Relaxed structures from a DFT study of these cases:
- tricarbonyl(trimethylenemethane)ruthenium adsorbed on a full inhibitor layer of benzotriazole (bound by benzotriazole + NH2* → C6H4N3* + NH3; 3.4 per nm²) on amorphous Si3N4 with 4.3 NH2 and 4.3 NH per nm²
- the reaction N-H* + Ru(tmm)(CO)3 → N-Ru(CO)3(tmm·H)* (Ru(tmm)(CO)3 = tricarbonyl(trimethylenemethane)ruthenium) at a full inhibitor layer of benzotriazole (bound by benzotriazole + NH2* → C6H4N3* + NH3; 3.4 per nm²) on amorphous Si3N4 with 4.3 NH2 and 4.3 NH per nm²
- the reaction Ru(tmm)(CO)3 → Ru(tmm)(CO)2* + CO (Ru(tmm)(CO)3 = tricarbonyl(trimethylenemethane)ruthenium) at a full inhibitor layer of benzotriazole (bound by benzotriazole + NH2* → C6H4N3* + NH3; 3.4 per nm²) on amorphous Si3N4 with 4.3 NH2 and 4.3 NH per nm²
- the reaction [C6H4N3]* + Ru(tmm)(CO)3 → [C6H4N3]Ru(tmm)(CO)2* + CO (Ru(tmm)(CO)3 = tricarbonyl(trimethylenemethane)ruthenium) at a full inhibitor layer of benzotriazole (bound by benzotriazole + NH2* → C6H4N3* + NH3; 3.4 per nm²) on amorphous Si3N4 with 4.3 NH2 and 4.3 NH per nm²
- tricarbonyl(trimethylenemethane)ruthenium adsorbed on a full inhibitor layer of benzotriazole (bound by benzotriazole + NH2* → C6H4N3* + NH3; 3.4 per nm²), less one molecule per cell, on amorphous Si3N4 with 4.3 NH2 and 4.3 NH per nm²
- the reaction N-H* + Ru(tmm)(CO)3 → N-Ru(CO)3(tmm·H)* (Ru(tmm)(CO)3 = tricarbonyl(trimethylenemethane)ruthenium) at a full inhibitor layer of benzotriazole (bound by benzotriazole + NH2* → C6H4N3* + NH3; 3.4 per nm²), less one molecule per cell, on amorphous Si3N4 with 4.3 NH2 and 4.3 NH per nm²
- the reaction Ru(tmm)(CO)3 → Ru(tmm)(CO)2* + CO (Ru(tmm)(CO)3 = tricarbonyl(trimethylenemethane)ruthenium) at a full inhibitor layer of benzotriazole (bound by benzotriazole + NH2* → C6H4N3* + NH3; 3.4 per nm²), less one molecule per cell, on amorphous Si3N4 with 4.3 NH2 and 4.3 NH per nm²
- the reaction [C6H4N3]* + Ru(tmm)(CO)3 → [C6H4N3]Ru(tmm)(CO)2* + CO (Ru(tmm)(CO)3 = tricarbonyl(trimethylenemethane)ruthenium) at a full inhibitor layer of benzotriazole (bound by benzotriazole + NH2* → C6H4N3* + NH3; 3.4 per nm²), less one molecule per cell, on amorphous Si3N4 with 4.3 NH2 and 4.3 NH per nm²

They can include metastable forms and reference structures, such as a clean host or a free molecule. Learned potentials proposed many of the starting structures, and made any amorphous part.

A slab (C31H42N54O3RuSi31), relaxed in r2SCAN+rVV10 with the first 39 atoms held:
162
Lattice="10.7284 0 0 0.5929 10.8538 0 0 0 30" pbc="T T F"
H 2.188 4.547 6
H 5.754 2.33 6.18
H 10.494 4.261 6.169
H 3.997 7.335 6.398
H 6.981 8.052 6.418
H 3.483 2.948 6.589
H 6.258 10.457 6.727
H 5.228 4.859 6.786
Si 1.007 4.577 6.898
H 1.956 8.568 7.009
H 10.335 1.802 7.178
N 3.734 6.919 7.282
Si 5.192 1.868 7.478
N 3.711 2.662 7.536
N 8.811 6.255 7.483
H 2.967 10.382 7.474
N 5.474 0.144 7.553
H 8.732 0.884 7.606
H 11.187 8.916 7.608
N 0.959 6.191 7.706
Si 7.428 7.49 7.714
N 8.138 0.096 7.828
Si 4.791 5.75 7.882
Si 2.231 7.385 7.867
N 10.335 8.554 8.019
N 1.193 3.546 8.275
Si 10.277 6.88 8.401
N 3.258 10.443 8.433
Si 10.619 2.415 8.501
N 6.178 6.616 8.522
Si 6.697 0.455 8.707
N 6.376 2.136 8.839
Si 2.889 3.427 8.774
Si 9.291 9.658 8.783
Si 8.696 4.95 8.914
N 7.897 8.588 8.904
N 9.094 3.269 8.985
N 3.942 4.813 9.137
N 2.371 7.853 9.543
Si 2.271 0.802 9.613
N 0.55 1.146 9.557
Si 3.478 9.262 9.636
Si 7.488 3.033 9.845
N 9.802 5.957 9.785
N 7.269 4.741 9.885
N 3.079 2.276 10.011
N 4.976 8.638 10.014
Si 6.629 8.926 10.028
Si 6.415 6.198 10.214
N 7.105 10.534 10.337
N 9.648 10.542 10.298
Si 3.935 5.088 10.831
N 3.434 10.571 10.801
Si 10.534 0.265 10.885
Si 1.965 7.077 11.105
N 7.022 7.598 11.087
N 5.005 6.294 11.234
N 2.303 5.34 11.266
Si 10.029 5.751 11.448
N 7.749 2.467 11.479
Si 8.436 10.332 11.49
Si 3.665 2.463 11.634
Si 4.7 7.945 11.633
N 0.98 9.672 11.567
N 4.648 3.809 11.67
N 11.108 7.054 11.745
N 10.518 4.117 11.836
N 3.035 8.013 12.13
N 4.752 1.266 12.201
N 10.492 1.357 12.259
Si 9.423 2.769 12.336
Si 1.439 4.241 12.303
N 8.969 8.851 12.307
Si 4.382 10.705 12.251
Si 10.647 8.584 12.409
Si 6.461 1.695 12.514
N 8.686 5.998 12.469
Si 7.961 7.502 12.469
N 2.214 2.72 12.596
H 4.846 4.088 12.639
N 5.274 9.28 12.603
Si 2.134 9.374 12.838
N 7.404 0.35 12.883
Si 1.279 1.385 13.186
H 8.563 5.364 13.256
N 2.94 10.846 13.297
H 5.704 9.232 13.524
H 7.944 10.678 13.748
N 0.839 8.859 13.838
N 9.036 3.225 13.915
N 1.447 5.12 13.899
N 7.257 7.549 14.147
N 6.203 2.439 14.169
N 2.559 5.724 14.293
N 5.253 3.323 14.446
H 9.682 3.863 14.376
H 8.605 2.578 14.563
N 0.366 5.32 14.649
H 0.849 8.37 14.716
N 7.071 8.694 14.822
N 0.804 1.696 14.888
N 7.257 6.438 14.882
N 6.795 1.87 15.225
N 10.645 0.878 15.449
C 2.182 6.396 15.399
C 0.805 6.129 15.633
N 1.332 2.64 15.668
C 5.212 3.353 15.792
H 3.941 7.524 16.012
C 7.055 6.879 16.136
C 6.934 8.297 16.099
C 2.897 7.301 16.203
C 6.195 2.453 16.28
H 3.607 4.712 16.296
C 10.571 1.322 16.714
C 4.384 4.067 16.672
C 10.842 6.737 16.696
C 0.72 2.435 16.85
H 9.794 6.531 16.879
C 2.195 7.913 17.215
H 6.661 10.124 17.248
O 3.318 0.374 17.329
C 7.016 6.17 17.348
C 6.752 9.044 17.277
H 7.125 5.093 17.373
C 0.827 7.628 17.465
H 9.135 0.011 17.681
C 6.419 2.295 17.66
C 9.798 0.862 17.794
H 2.692 8.657 17.825
H 7.198 1.642 18.032
C 4.605 3.894 18.016
C 0.823 3.129 18.069
H 1.477 3.986 18.174
H 11.056 8.142 18.279
C 3.388 0.323 18.467
C 5.623 3.035 18.503
C 6.85 6.916 18.488
C 6.718 8.331 18.451
H 3.999 4.438 18.73
C 9.914 1.553 18.977
C 10.776 2.674 19.11
H 6.819 6.418 19.45
H 6.592 8.859 19.387
H 5.775 2.965 19.574
H 9.326 1.244 19.835
H 3.558 8.307 19.786
H 1.562 9.81 19.831
H 10.82 3.183 20.066
Ru 3.466 0.219 20.389
C 5.359 0.365 20.536
O 6.5 0.419 20.645
C 3.103 2.068 20.693
C 3.925 8.842 20.652
C 1.984 10.281 20.71
O 2.895 3.167 20.938
H 4.79 8.411 21.141
H 0.742 0.12 21.231
C 3.012 9.61 21.441
C 3.622 10.386 22.477
H 2.415 0.222 23.042
H 4.481 9.978 22.996

A slab (C31H42N54O3RuSi31), relaxed in r2SCAN+rVV10 with the first 39 atoms held:
162
Lattice="10.7284 0 0 0.5929 10.8538 0 0 0 30" pbc="T T F"
H 2.188 4.547 6
H 5.754 2.33 6.18
H 10.494 4.261 6.169
H 3.997 7.335 6.398
H 6.981 8.052 6.418
H 3.483 2.948 6.589
H 6.258 10.457 6.727
H 5.228 4.859 6.786
Si 1.007 4.577 6.898
H 1.956 8.568 7.009
H 10.335 1.802 7.178
N 3.734 6.919 7.282
Si 5.192 1.868 7.478
N 3.711 2.662 7.536
N 8.811 6.255 7.483
H 2.967 10.382 7.474
N 5.474 0.144 7.553
H 8.732 0.884 7.606
H 11.187 8.916 7.608
N 0.959 6.191 7.706
Si 7.428 7.49 7.714
N 8.138 0.096 7.828
Si 4.791 5.75 7.882
Si 2.231 7.385 7.867
N 10.335 8.554 8.019
N 1.193 3.546 8.275
Si 10.277 6.88 8.401
N 3.258 10.443 8.433
Si 10.619 2.415 8.501
N 6.178 6.616 8.522
Si 6.697 0.455 8.707
N 6.376 2.136 8.839
Si 2.889 3.427 8.774
Si 9.291 9.658 8.783
Si 8.696 4.95 8.914
N 7.897 8.588 8.904
N 9.094 3.269 8.985
N 3.942 4.813 9.137
N 2.371 7.853 9.543
Si 2.271 0.803 9.613
N 0.551 1.147 9.559
Si 3.476 9.262 9.638
Si 7.489 3.032 9.845
N 9.803 5.956 9.784
N 7.269 4.74 9.884
N 3.08 2.276 10.011
N 4.974 8.643 10.024
Si 6.628 8.925 10.026
Si 6.414 6.196 10.213
N 7.104 10.534 10.336
N 9.648 10.546 10.298
Si 3.935 5.087 10.831
N 3.435 10.572 10.803
Si 10.535 0.265 10.885
Si 1.964 7.076 11.105
N 7.018 7.595 11.081
N 5.003 6.293 11.233
N 2.302 5.34 11.265
Si 10.027 5.751 11.448
N 7.751 2.465 11.479
Si 8.435 10.332 11.489
Si 3.666 2.463 11.635
Si 4.698 7.943 11.637
N 0.98 9.67 11.562
N 4.65 3.808 11.668
N 11.107 7.055 11.745
N 10.515 4.116 11.837
N 3.033 8.011 12.133
N 4.753 1.264 12.202
N 10.495 1.355 12.265
Si 9.423 2.767 12.339
Si 1.437 4.243 12.305
N 8.966 8.847 12.296
Si 4.385 10.703 12.253
Si 10.643 8.584 12.406
Si 6.465 1.693 12.516
N 8.68 6 12.463
Si 7.952 7.504 12.463
N 2.215 2.722 12.598
H 4.857 4.087 12.637
N 5.28 9.275 12.615
Si 2.131 9.375 12.836
N 7.407 0.347 12.885
Si 1.285 1.383 13.189
H 8.546 5.361 13.242
N 2.942 10.843 13.299
H 5.614 9.199 13.57
H 7.939 10.664 13.745
N 0.832 8.87 13.836
N 9.033 3.218 13.919
N 1.424 5.142 13.888
N 7.244 7.553 14.137
N 6.207 2.441 14.166
N 2.534 5.725 14.318
N 5.28 3.351 14.436
H 9.668 3.87 14.376
H 8.605 2.571 14.568
N 0.326 5.358 14.607
H 0.835 8.394 14.721
N 7.149 6.411 14.82
N 0.828 1.719 14.895
N 7.297 8.673 14.877
N 6.761 1.841 15.226
C 2.138 6.394 15.419
N 10.665 0.942 15.503
N 1.316 2.741 15.597
C 0.749 6.153 15.607
C 5.213 3.365 15.782
C 7.149 6.801 16.105
H 3.906 7.451 16.124
C 7.245 8.221 16.142
C 6.155 2.426 16.275
H 3.656 4.781 16.272
C 2.849 7.258 16.271
C 10.539 1.508 16.716
C 4.394 4.097 16.656
C 10.766 6.757 16.658
C 0.668 2.644 16.772
H 9.711 6.569 16.807
O 4.428 10.747 16.855
H 7.121 4.951 17.251
C 7.175 6.032 17.283
C 2.132 7.854 17.283
C 7.374 8.908 17.363
H 7.452 9.989 17.387
C 0.748 7.606 17.476
C 6.33 2.231 17.656
H 9.09 0.28 17.763
C 9.722 1.16 17.805
C 0.7 3.473 17.907
H 1.336 4.349 17.943
H 7.067 1.538 18.036
C 4.571 3.888 18.002
H 2.626 8.545 17.954
C 4.42 10.602 17.988
H 10.965 8.111 18.288
C 5.536 2.975 18.496
C 7.326 6.719 18.46
C 7.43 8.136 18.498
H 3.971 4.448 18.71
C 9.765 1.984 18.905
C 10.601 3.131 18.951
H 1.016 0.02 19.156
H 7.374 6.172 19.394
H 2.427 2.031 19.455
H 7.565 8.615 19.46
H 5.646 2.861 19.568
H 9.146 1.758 19.766
H 10.587 3.745 19.843
Ru 4.322 10.391 19.899
C 4.486 8.488 19.98
C 2.087 10.445 20.027
O 4.525 7.348 20.086
C 2.861 1.558 20.326
C 6.14 10.829 20.255
H 1.647 9.534 20.417
O 6.637 0.264 20.478
C 2.179 0.459 20.934
H 3.494 2.181 20.947
C 3.503 10.648 21.97
H 3.091 9.742 22.397
H 3.539 0.385 22.624

A slab (C31H42N54O3RuSi31), relaxed in r2SCAN+rVV10 with the first 39 atoms held:
162
Lattice="10.7284 0 0 0.5929 10.8538 0 0 0 30" pbc="T T F"
H 2.188 4.547 6
H 5.754 2.33 6.18
H 10.494 4.261 6.169
H 3.997 7.335 6.398
H 6.981 8.052 6.418
H 3.483 2.948 6.589
H 6.258 10.457 6.727
H 5.228 4.859 6.786
Si 1.007 4.577 6.898
H 1.956 8.568 7.009
H 10.335 1.802 7.178
N 3.734 6.919 7.282
Si 5.192 1.868 7.478
N 3.711 2.662 7.536
N 8.811 6.255 7.483
H 2.967 10.382 7.474
N 5.474 0.144 7.553
H 8.732 0.884 7.606
H 11.187 8.916 7.608
N 0.959 6.191 7.706
Si 7.428 7.49 7.714
N 8.138 0.096 7.828
Si 4.791 5.75 7.882
Si 2.231 7.385 7.867
N 10.335 8.554 8.019
N 1.193 3.546 8.275
Si 10.277 6.88 8.401
N 3.258 10.443 8.433
Si 10.619 2.415 8.501
N 6.178 6.616 8.522
Si 6.697 0.455 8.707
N 6.376 2.136 8.839
Si 2.889 3.427 8.774
Si 9.291 9.658 8.783
Si 8.696 4.95 8.914
N 7.897 8.588 8.904
N 9.094 3.269 8.985
N 3.942 4.813 9.137
N 2.371 7.853 9.543
Si 2.27 0.802 9.612
N 0.55 1.145 9.556
Si 3.478 9.261 9.636
Si 7.488 3.033 9.845
N 9.802 5.957 9.785
N 7.269 4.741 9.885
N 3.078 2.276 10.011
N 4.976 8.638 10.014
Si 6.629 8.926 10.029
Si 6.416 6.198 10.214
N 7.106 10.534 10.337
N 9.649 10.542 10.298
Si 3.936 5.089 10.83
N 3.433 10.57 10.801
Si 10.534 0.265 10.885
Si 1.965 7.077 11.104
N 7.024 7.597 11.087
N 5.006 6.294 11.234
N 2.303 5.341 11.266
Si 10.029 5.751 11.448
N 7.748 2.467 11.48
Si 8.437 10.332 11.491
Si 3.664 2.463 11.635
Si 4.699 7.946 11.633
N 0.98 9.673 11.569
N 4.647 3.81 11.671
N 11.107 7.054 11.744
N 10.517 4.117 11.835
N 3.035 8.012 12.13
N 4.752 1.265 12.197
Si 4.382 10.705 12.25
N 10.491 1.358 12.258
Si 9.422 2.769 12.336
Si 1.438 4.241 12.302
N 8.97 8.851 12.308
Si 10.647 8.583 12.41
Si 6.46 1.695 12.516
N 8.686 5.998 12.47
Si 7.962 7.502 12.469
N 2.213 2.72 12.596
H 4.838 4.089 12.641
N 5.273 9.281 12.602
Si 2.134 9.374 12.839
N 7.405 0.35 12.884
Si 1.278 1.385 13.186
H 8.563 5.363 13.255
N 2.94 10.846 13.297
H 5.704 9.233 13.522
H 7.944 10.676 13.747
N 0.842 8.853 13.839
N 9.036 3.225 13.914
N 1.442 5.121 13.898
N 7.253 7.552 14.143
N 6.19 2.43 14.174
N 2.558 5.706 14.308
H 9.679 3.866 14.374
N 5.2 3.27 14.455
H 8.597 2.584 14.563
N 0.356 5.33 14.637
H 0.855 8.358 14.714
N 7.07 8.696 14.818
N 0.8 1.694 14.888
N 7.21 6.437 14.87
N 6.806 1.885 15.229
N 10.656 0.86 15.449
C 2.179 6.373 15.416
C 0.795 6.125 15.632
N 1.302 2.655 15.664
C 5.157 3.293 15.801
C 6.978 6.875 16.12
H 3.95 7.459 16.068
C 6.884 8.295 16.088
C 2.899 7.254 16.241
C 6.18 2.436 16.286
H 3.486 4.568 16.308
C 10.566 1.31 16.712
C 4.295 3.963 16.682
C 10.829 6.732 16.693
C 0.689 2.444 16.845
H 9.775 6.542 16.859
H 6.599 10.12 17.237
H 6.966 5.081 17.347
C 6.878 6.16 17.325
C 2.195 7.866 17.252
C 6.67 9.039 17.262
O 3.26 0.356 17.38
C 0.819 7.602 17.482
C 6.411 2.283 17.665
H 9.75 10.826 17.681
C 9.801 0.838 17.792
H 2.698 8.59 17.88
H 7.219 1.665 18.034
C 4.526 3.796 18.026
C 0.77 3.147 18.059
H 1.4 4.023 18.161
H 11.048 8.114 18.296
C 6.57 8.319 18.429
C 3.327 0.299 18.518
C 5.582 2.984 18.511
C 6.674 6.902 18.461
H 3.894 4.308 18.742
C 9.898 1.537 18.972
C 10.731 2.68 19.101
H 6.59 6.398 19.417
H 6.41 8.844 19.361
H 5.738 2.919 19.581
H 9.315 1.22 19.829
H 3.502 8.277 19.857
H 1.504 9.776 19.868
H 10.759 3.196 20.053
Ru 3.396 0.197 20.442
C 5.29 0.339 20.597
O 6.431 0.389 20.706
C 3.029 2.045 20.743
C 3.859 8.822 20.72
C 1.915 10.256 20.748
O 2.818 3.145 20.985
H 4.721 8.398 21.222
H 0.665 0.096 21.257
C 2.937 9.593 21.495
C 3.537 10.379 22.529
H 2.322 0.219 23.083
H 4.39 9.977 23.06

A slab (C24H36N54Si31), relaxed in r2SCAN+rVV10 with the first 39 atoms held:
145
Lattice="10.7284 0 0 0.5929 10.8538 0 0 0 27.5" pbc="T T F"
H 2.188 4.547 6
H 5.754 2.33 6.18
H 10.494 4.261 6.169
H 3.997 7.335 6.398
H 6.981 8.052 6.417
H 3.483 2.948 6.589
H 6.258 10.457 6.727
H 5.228 4.859 6.786
Si 1.007 4.577 6.898
H 1.956 8.568 7.009
H 10.335 1.802 7.178
N 3.734 6.919 7.282
Si 5.192 1.868 7.478
N 3.711 2.662 7.536
N 8.811 6.255 7.483
H 2.967 10.382 7.474
N 5.474 0.144 7.553
H 8.732 0.884 7.605
H 11.187 8.916 7.608
N 0.959 6.191 7.706
Si 7.428 7.49 7.714
N 8.138 0.096 7.828
Si 4.791 5.75 7.882
Si 2.231 7.385 7.867
N 10.335 8.554 8.019
N 1.193 3.546 8.275
Si 10.277 6.88 8.401
N 3.258 10.443 8.433
Si 10.619 2.415 8.501
N 6.178 6.616 8.522
Si 6.697 0.455 8.707
N 6.376 2.136 8.839
Si 2.889 3.427 8.774
Si 9.291 9.658 8.783
Si 8.696 4.95 8.914
N 7.897 8.588 8.904
N 9.094 3.269 8.985
N 3.942 4.813 9.137
N 2.371 7.853 9.543
Si 2.269 0.801 9.613
N 0.548 1.144 9.558
Si 3.479 9.261 9.635
Si 7.489 3.034 9.842
N 9.801 5.958 9.785
N 7.269 4.742 9.883
N 3.077 2.276 10.012
N 4.976 8.636 10.009
Si 6.629 8.927 10.028
Si 6.418 6.199 10.215
N 7.106 10.534 10.337
N 9.65 10.533 10.3
Si 3.937 5.09 10.831
N 3.43 10.569 10.801
Si 10.534 0.262 10.887
Si 1.964 7.078 11.104
N 7.025 7.6 11.09
N 5.007 6.295 11.234
N 2.305 5.342 11.268
Si 10.026 5.751 11.448
N 7.75 2.47 11.475
Si 8.437 10.325 11.491
Si 3.661 2.466 11.636
Si 4.7 7.948 11.631
N 0.977 9.674 11.58
N 4.647 3.811 11.676
N 11.106 7.054 11.743
N 10.515 4.118 11.834
N 3.036 8.011 12.13
N 4.75 1.268 12.197
Si 4.38 10.706 12.249
N 10.49 1.357 12.259
Si 9.422 2.769 12.334
Si 1.436 4.246 12.305
N 8.97 8.849 12.322
Si 10.649 8.578 12.418
Si 6.461 1.698 12.505
N 8.681 5.994 12.469
Si 7.961 7.5 12.476
N 2.211 2.724 12.597
H 4.839 4.091 12.645
N 5.269 9.283 12.596
Si 2.136 9.371 12.843
N 7.402 0.35 12.875
Si 1.277 1.388 13.186
H 8.574 5.37 13.264
N 2.939 10.848 13.298
H 5.731 9.242 13.505
N 0.85 8.839 13.847
H 7.961 10.702 13.753
N 9.034 3.213 13.916
N 1.422 5.132 13.896
N 6.209 2.426 14.167
N 7.247 7.535 14.152
H 9.666 3.866 14.374
N 2.541 5.67 14.356
N 5.242 3.282 14.472
H 8.611 2.561 14.563
N 0.322 5.349 14.612
H 0.88 8.313 14.703
N 6.963 8.672 14.801
N 0.81 1.713 14.888
N 7.234 6.428 14.893
N 6.788 1.808 15.203
N 10.691 0.882 15.49
C 2.151 6.307 15.478
N 1.298 2.713 15.622
C 0.755 6.096 15.645
C 5.172 3.234 15.818
C 6.91 6.866 16.123
C 6.73 8.276 16.064
H 3.942 7.275 16.248
C 6.157 2.32 16.274
H 3.525 4.523 16.368
C 2.879 7.108 16.376
C 10.606 1.377 16.736
C 4.303 3.867 16.72
C 10.78 6.671 16.718
C 0.702 2.534 16.816
H 9.716 6.51 16.844
C 6.38 9.019 17.205
H 6.228 10.091 17.153
C 6.777 6.164 17.334
H 6.929 5.093 17.384
C 2.174 7.671 17.414
C 6.333 2.055 17.644
C 0.78 7.453 17.584
H 9.26 0.035 17.782
C 9.871 0.928 17.847
H 7.107 1.38 17.986
C 0.777 3.291 17.998
C 4.474 3.582 18.053
H 1.375 4.192 18.05
H 2.69 8.307 18.123
C 6.446 6.907 18.44
H 11.009 7.927 18.421
C 6.244 8.313 18.375
C 5.483 2.697 18.512
H 3.819 4.043 18.783
C 9.969 1.672 18.997
C 10.768 2.845 19.068
H 5.979 8.839 19.285
H 6.33 6.411 19.396
H 5.576 2.52 19.577
H 9.418 1.369 19.88
H 10.789 3.4 19.998

A slab (C24H36N54Si31), relaxed in r2SCAN+rVV10 with the first 39 atoms held:
145
Lattice="10.7284 0 0 0.5929 10.8538 0 0 0 27.5" pbc="T T F"
H 2.188 4.547 6
H 5.754 2.33 6.18
H 10.494 4.261 6.169
H 3.997 7.335 6.398
H 6.981 8.052 6.417
H 3.483 2.948 6.589
H 6.258 10.457 6.727
H 5.228 4.859 6.786
Si 1.007 4.577 6.898
H 1.956 8.568 7.009
H 10.335 1.802 7.178
N 3.734 6.919 7.282
Si 5.192 1.868 7.478
N 3.711 2.662 7.536
N 8.811 6.255 7.483
H 2.967 10.382 7.474
N 5.474 0.144 7.553
H 8.732 0.884 7.605
H 11.187 8.916 7.608
N 0.959 6.191 7.706
Si 7.428 7.49 7.714
N 8.138 0.096 7.828
Si 4.791 5.75 7.882
Si 2.231 7.385 7.867
N 10.335 8.554 8.019
N 1.193 3.546 8.275
Si 10.277 6.88 8.401
N 3.258 10.443 8.433
Si 10.619 2.415 8.501
N 6.178 6.616 8.522
Si 6.697 0.455 8.707
N 6.376 2.136 8.839
Si 2.889 3.427 8.774
Si 9.291 9.658 8.783
Si 8.696 4.95 8.914
N 7.897 8.588 8.904
N 9.094 3.269 8.985
N 3.942 4.813 9.137
N 2.371 7.853 9.543
Si 2.269 0.802 9.611
N 0.549 1.149 9.567
Si 3.479 9.262 9.632
Si 7.493 3.033 9.83
N 9.797 5.961 9.792
N 7.271 4.741 9.885
N 3.089 2.271 9.999
N 4.98 8.638 10.004
Si 6.635 8.923 10.04
Si 6.42 6.198 10.218
N 7.111 10.534 10.341
N 9.657 10.54 10.296
Si 3.938 5.085 10.828
N 3.421 10.568 10.799
Si 10.537 0.259 10.896
Si 1.96 7.067 11.106
N 7.029 7.593 11.11
N 5.004 6.293 11.229
N 2.304 5.332 11.267
N 7.757 2.456 11.448
Si 10.017 5.752 11.461
Si 8.447 10.32 11.491
Si 3.672 2.459 11.621
Si 4.685 7.945 11.616
N 0.972 9.672 11.603
N 4.658 3.801 11.652
N 10.508 4.115 11.843
N 11.109 7.041 11.763
N 3.03 8 12.127
N 4.749 1.256 12.184
Si 4.383 10.694 12.242
N 10.49 1.348 12.28
Si 9.414 2.76 12.329
Si 1.439 4.228 12.294
N 8.985 8.847 12.294
Si 10.653 8.568 12.438
Si 6.456 1.695 12.46
N 8.684 6.005 12.509
Si 7.958 7.514 12.508
N 2.213 2.7 12.557
H 4.99 4.118 12.573
N 5.278 9.273 12.576
N 7.395 0.351 12.87
Si 2.141 9.355 12.85
Si 1.29 1.374 13.185
H 8.568 5.341 13.271
N 2.951 10.828 13.303
H 5.446 9.073 13.57
H 8.015 10.77 13.78
N 8.989 3.207 13.906
N 1.472 5.034 13.927
N 0.865 8.813 13.872
N 6.258 2.571 14.032
N 5.994 3.856 14.22
N 7.413 7.708 14.267
H 9.709 3.762 14.373
N 2.553 5.675 14.35
H 8.661 2.485 14.534
H 0.923 8.179 14.655
N 0.448 4.976 14.777
N 6.288 8.153 14.831
N 0.938 1.76 14.9
N 8.496 7.755 15.048
N 6.396 1.825 15.129
N 10.598 1.333 15.575
N 1.895 2.363 15.61
C 5.97 3.982 15.562
C 2.211 6.088 15.588
C 0.892 5.634 15.863
H 5.609 6.08 15.919
C 6.216 2.706 16.132
C 6.659 8.531 16.068
C 8.05 8.281 16.204
H 3.889 7.269 16.291
C 5.779 5.112 16.366
C 2.909 6.875 16.519
C 0.134 1.711 16.838
C 1.404 2.356 16.86
H 4.855 9.338 16.983
C 10.997 5.889 17.094
C 5.91 9.117 17.103
H 10 5.521 17.305
C 8.738 8.632 17.378
C 6.252 2.526 17.525
H 9.804 8.476 17.467
C 5.828 4.925 17.727
C 2.283 7.126 17.718
H 9.125 1.094 17.987
H 6.427 1.547 17.954
C 10.094 1.578 18.009
C 0.987 6.625 18.008
C 1.937 2.884 18.05
H 2.895 3.391 18.056
C 6.597 9.438 18.249
C 6.056 3.646 18.299
H 5.687 5.775 18.386
C 7.992 9.202 18.382
H 2.787 7.728 18.466
H 0.552 6.842 18.976
H 6.069 9.906 19.071
C 10.632 2.099 19.162
C 1.171 2.741 19.182
H 8.481 9.498 19.303
H 6.078 3.558 19.379
H 10.074 2.028 20.089
H 1.533 3.14 20.124
